Relaxed structures: P4/mmm TiAl(110) on I-4 Zr3Te(100)

4 cells of TiAl(110) on 1 of Zr3Te(100), with [1-1-1] along [001]; the film is strained by +1.0% and −1.4% in the plane and +0.3% along its normal. The learned potential PET-MAD placed the film on the substrate, for up to three pairs of terminations. DFT then relaxed up to 6 Å on each side of the interface, with the rest of the substrate held and the rest of the film rigid, and the same atoms of each slab alone.

The interface (24 Al, 12 Te, 24 Ti and 36 Zr atoms), relaxed in r2SCAN+rVV10:
96
Lattice="5.649 0 0 0 11.3652 0 0 0 40.32" pbc="T T F"
Zr 2.995 10.368 6.506
Te 1.529 7.871 6.602
Zr 5.625 1.153 6.731
Zr 4.368 7.285 7.173
Te 1.676 3.407 7.514
Zr 4.484 4.068 7.768
Zr 5.558 10.129 8.22
Zr 3.006 0.897 8.537
Zr 1.305 5.983 8.874
Zr 2.88 8.875 9.327
Zr 5.643 2.107 9.742
Te 4.13 6.099 9.737
Zr 2.779 3.608 10.525
Te 1.29 10.957 10.611
Zr 0.07 8.172 10.892
Zr 4.117 11.121 11.422
Zr 0.216 4.748 11.814
Zr 2.609 6.853 12.05
Te 4.367 2.404 12.617
Zr 1.535 1.607 12.768
Zr 1.535 9.758 13.201
Te 4.367 8.961 13.351
Zr 2.609 4.512 13.919
Zr 0.216 6.617 14.155
Zr 4.114 0.216 14.592
Zr 0.075 3.214 15.101
Te 1.282 0.367 15.389
Zr 2.75 7.799 15.453
Zr 5.574 9.249 16.198
Te 4.106 5.316 16.263
Zr 2.899 2.469 16.551
Zr 1.289 5.466 17.06
Zr 2.963 10.329 17.387
Zr 5.442 1.247 17.677
Zr 4.285 7.268 18.508
Te 1.456 8.003 18.506
Zr 4.379 4.12 18.87
Te 1.535 3.35 19.01
Zr 5.381 10.26 19.345
Zr 2.929 0.931 19.539
Zr 1.311 5.716 20.659
Te 4.118 6.012 21.145
Zr 2.886 8.746 21.126
Zr 0.14 2.464 21.407
Te 1.212 11.098 21.598
Zr 3.083 3.238 21.73
Zr 0.07 8.366 21.724
Zr 4.025 0.031 22.075
Al 1.623 6.939 23.787
Ti 1.681 4.078 23.902
Ti 4.441 6.817 23.863
Al 1.866 1.373 23.981
Al 4.539 4.068 24.046
Ti 1.689 9.783 23.964
Ti 4.652 1.391 24.114
Al 4.48 9.63 24.093
Al 0.266 5.506 25.898
Ti 3.07 5.534 25.942
Ti 0.266 8.287 25.95
Al 3.077 8.323 25.925
Ti 0.347 2.675 26.027
Al 3.143 2.709 26.004
Al 0.31 11.158 25.98
Ti 3.113 11.202 25.976
Al 4.525 4.098 27.947
Al 1.686 6.923 27.939
Al 4.523 9.75 27.931
Al 1.72 1.236 27.964
Ti 4.542 1.23 27.97
Ti 1.697 4.103 27.972
Ti 4.511 6.918 27.957
Ti 1.699 9.757 27.96
Ti 0.289 2.66 29.93
Al 3.113 2.662 29.934
Al 0.289 5.503 29.934
Ti 3.113 5.501 29.93
Ti 0.289 8.342 29.93
Al 3.113 8.345 29.934
Al 0.289 11.186 29.934
Ti 3.113 11.184 29.93
Al 1.7 1.242 31.942
Ti 4.525 1.241 31.901
Ti 1.7 4.082 31.901
Al 4.524 4.083 31.942
Al 1.7 6.925 31.942
Ti 4.525 6.923 31.901
Ti 1.7 9.765 31.901
Al 4.524 9.766 31.942
Ti 0.282 2.66 33.879
Al 3.108 2.661 33.878
Al 0.284 5.502 33.878
Ti 3.106 5.501 33.879
Ti 0.282 8.342 33.879
Al 3.108 8.343 33.878
Al 0.284 11.185 33.878
Ti 3.106 11.184 33.879

The strained slab of P4/mmm TiAl(110) alone (24 Al and 24 Ti atoms), relaxed in r2SCAN+rVV10:
48
Lattice="5.649 0 0 0 11.3652 0 0 0 23.04" pbc="T T F"
Al 1.673 1.245 6.568
Ti 4.496 1.243 6.593
Ti 1.674 4.087 6.593
Al 4.499 4.086 6.568
Al 1.674 6.928 6.569
Ti 4.497 6.926 6.593
Ti 1.675 9.77 6.593
Al 4.499 9.768 6.568
Al 3.087 2.667 8.506
Al 0.263 5.508 8.506
Al 3.087 8.349 8.506
Al 0.263 11.19 8.506
Ti 0.263 2.667 8.566
Ti 3.087 5.508 8.566
Ti 0.263 8.35 8.566
Ti 3.087 11.191 8.565
Al 1.676 1.247 10.525
Ti 4.5 1.247 10.541
Ti 1.676 4.088 10.541
Al 4.501 4.088 10.525
Al 1.676 6.93 10.525
Ti 4.501 6.929 10.541
Ti 1.677 9.771 10.541
Al 4.501 9.771 10.525
Ti 0.265 2.667 12.499
Al 3.089 2.669 12.502
Al 0.265 5.51 12.502
Ti 3.089 5.508 12.499
Ti 0.265 8.35 12.499
Al 3.089 8.352 12.502
Al 0.265 11.193 12.502
Ti 3.089 11.191 12.499
Al 1.676 1.249 14.511
Ti 4.5 1.248 14.47
Ti 1.676 4.089 14.47
Al 4.5 4.091 14.511
Al 1.676 6.932 14.511
Ti 4.5 6.931 14.47
Ti 1.676 9.772 14.47
Al 4.5 9.773 14.511
Ti 0.257 2.667 16.447
Al 3.084 2.668 16.447
Al 0.26 5.509 16.447
Ti 3.082 5.508 16.447
Ti 0.257 8.35 16.447
Al 3.084 8.351 16.447
Al 0.26 11.192 16.447
Ti 3.082 11.191 16.447

The interface (24 Al, 12 Te, 24 Ti and 36 Zr atoms), relaxed in r2SCAN+rVV10:
96
Lattice="5.649 0 0 0 11.3652 0 0 0 40.96" pbc="T T F"
Zr 1.402 6.014 6.621
Te 4.211 5.896 6.856
Zr 2.754 8.556 7.001
Zr 0.042 2.401 7.38
Te 1.105 10.938 7.716
Zr 2.689 3.625 8.031
Zr 5.635 8.117 8.284
Zr 3.966 11.13 8.788
Zr 0.165 4.78 9.278
Zr 2.712 6.822 9.418
Te 4.326 2.397 10.014
Zr 1.472 1.55 10.059
Zr 1.541 9.754 10.51
Te 4.376 8.969 10.767
Zr 2.6 4.495 11.329
Zr 0.235 6.626 11.577
Zr 4.114 0.216 11.962
Zr 0.075 3.214 12.47
Te 1.282 0.367 12.758
Zr 2.75 7.799 12.823
Te 4.106 5.316 13.633
Zr 5.574 9.249 13.568
Zr 2.899 2.469 13.921
Zr 1.289 5.466 14.429
Zr 3.04 10.431 14.867
Zr 5.433 1.17 15.102
Te 1.543 8.087 15.67
Zr 4.36 7.29 15.82
Zr 4.36 4.075 16.253
Te 1.543 3.278 16.404
Zr 5.433 10.195 16.972
Zr 3.04 0.935 17.207
Zr 1.196 5.868 17.617
Zr 2.858 8.923 18.16
Te 3.996 6.058 18.41
Zr 5.537 2.14 18.492
Zr 2.72 3.495 19.298
Te 1.254 11.055 19.374
Zr 0.007 8.159 19.515
Zr 4.09 11.244 20.033
Zr 0.071 4.691 20.433
Zr 2.42 6.754 20.744
Te 4.362 2.278 21.468
Te 3.88 9.057 21.738
Zr 1.509 1.48 21.838
Zr 1.07 9.801 22.058
Zr 2.702 4.437 22.396
Zr 5.436 6.767 22.455
Ti 4.229 2.731 24.329
Ti 4.033 8.457 24.448
Al 4.128 11.271 24.401
Al 1.398 2.743 24.486
Ti 1.298 11.284 24.468
Ti 1.276 5.591 24.594
Al 4.093 5.573 24.642
Al 1.182 8.416 24.565
Al 2.727 1.328 26.423
Ti 5.531 1.329 26.458
Ti 2.728 4.137 26.5
Al 5.531 4.14 26.484
Al 2.672 7.017 26.505
Ti 5.481 7.014 26.522
Ti 2.693 9.863 26.479
Al 5.501 9.859 26.453
Al 1.294 2.734 28.458
Ti 4.118 2.735 28.486
Ti 1.277 5.578 28.486
Al 4.101 5.579 28.474
Al 1.268 8.435 28.465
Ti 4.093 8.435 28.49
Ti 1.284 11.273 28.472
Al 4.11 11.272 28.453
Ti 5.518 1.324 30.449
Ti 2.693 4.165 30.449
Ti 5.518 7.006 30.449
Ti 2.693 9.848 30.449
Al 2.693 1.322 30.453
Al 5.518 4.163 30.453
Al 2.693 7.004 30.453
Al 5.518 9.846 30.453
Ti 4.104 2.743 32.42
Ti 1.28 5.584 32.42
Ti 4.104 8.425 32.42
Ti 1.28 11.267 32.42
Al 1.28 2.741 32.461
Al 4.104 5.583 32.461
Al 1.28 8.424 32.461
Al 4.104 11.265 32.461
Al 2.688 1.323 34.397
Ti 5.51 1.324 34.397
Ti 2.686 4.165 34.397
Al 5.513 4.164 34.397
Al 2.688 7.005 34.397
Ti 5.51 7.006 34.397
Ti 2.686 9.848 34.397
Al 5.513 9.847 34.397

The interface (24 Al, 12 Te, 24 Ti and 36 Zr atoms), relaxed in r2SCAN+rVV10:
96
Lattice="5.649 0 0 0 11.3652 0 0 0 40.96" pbc="T T F"
Zr 0.095 2.24 6.6
Te 1.319 10.825 6.899
Zr 2.727 3.932 7.223
Zr 0.145 7.932 7.579
Zr 4.163 11.161 7.921
Zr 0.166 4.798 8.364
Zr 2.701 6.817 8.646
Te 4.32 2.414 9.11
Zr 1.487 1.575 9.151
Zr 1.484 9.718 9.701
Te 4.334 8.975 9.849
Zr 2.589 4.487 10.443
Zr 0.215 6.643 10.66
Zr 4.118 0.241 11.043
Zr 0.033 3.177 11.615
Te 1.282 0.367 11.88
Zr 2.75 7.799 11.945
Zr 5.574 9.249 12.69
Te 4.106 5.316 12.755
Zr 2.899 2.469 13.043
Zr 1.289 5.466 13.552
Zr 3.04 10.431 13.989
Zr 5.433 1.17 14.224
Te 1.543 8.087 14.792
Zr 4.36 7.29 14.943
Zr 4.36 4.075 15.375
Te 1.543 3.278 15.526
Zr 5.433 10.195 16.094
Zr 3.04 0.935 16.329
Zr 1.289 5.899 16.766
Zr 2.899 8.896 17.275
Zr 5.597 2.024 17.549
Te 4.106 6.049 17.563
Zr 2.787 3.583 18.28
Te 1.274 10.902 18.46
Zr 0.051 8.127 18.852
Zr 4.112 10.976 19.29
Zr 0.315 4.779 19.608
Zr 2.688 6.957 19.984
Te 4.406 2.386 20.28
Zr 1.595 1.647 20.36
Zr 1.516 9.715 21.174
Te 4.324 8.977 21.536
Zr 2.934 4.544 21.777
Zr 0.234 6.541 21.993
Zr 3.823 0.482 22.433
Zr 0.196 3.378 22.596
Te 0.997 0.562 22.888
Ti 2.786 7.548 23.686
Al 1.694 5.112 24.33
Ti 5.232 9.959 24.258
Ti 2.441 2.303 24.398
Ti 4.481 4.792 24.495
Al 2.429 10.197 24.533
Al 5.379 7.343 24.642
Al 5.048 1.867 24.771
Ti 3.734 0.318 26.445
Al 0.919 0.376 26.404
Al 3.791 8.819 26.415
Ti 0.895 3.328 26.465
Ti 3.517 6.055 26.49
Ti 0.998 8.914 26.485
Al 3.674 3.224 26.647
Al 0.753 6.075 26.639
Ti 2.301 1.782 28.51
Al 5.132 1.775 28.451
Al 2.249 4.633 28.535
Ti 2.319 7.495 28.521
Al 5.11 7.479 28.484
Al 2.316 10.323 28.463
Ti 5.137 10.299 28.49
Ti 5.064 4.613 28.55
Al 0.876 0.364 30.489
Ti 3.7 0.367 30.486
Ti 0.876 3.208 30.486
Al 3.7 3.206 30.489
Al 0.876 6.047 30.489
Ti 3.7 6.049 30.486
Ti 0.876 8.89 30.486
Al 3.7 8.888 30.489
Ti 2.287 1.785 32.457
Al 5.111 1.784 32.497
Al 2.287 4.625 32.497
Ti 5.111 4.627 32.457
Ti 2.287 7.468 32.457
Al 5.111 7.467 32.497
Al 2.287 10.308 32.497
Ti 5.111 10.309 32.457
Al 0.871 0.366 34.434
Ti 3.693 0.367 34.434
Ti 0.868 3.208 34.434
Al 3.695 3.207 34.434
Al 0.871 6.048 34.434
Ti 3.693 6.049 34.434
Ti 0.868 8.89 34.434
Al 3.695 8.889 34.434
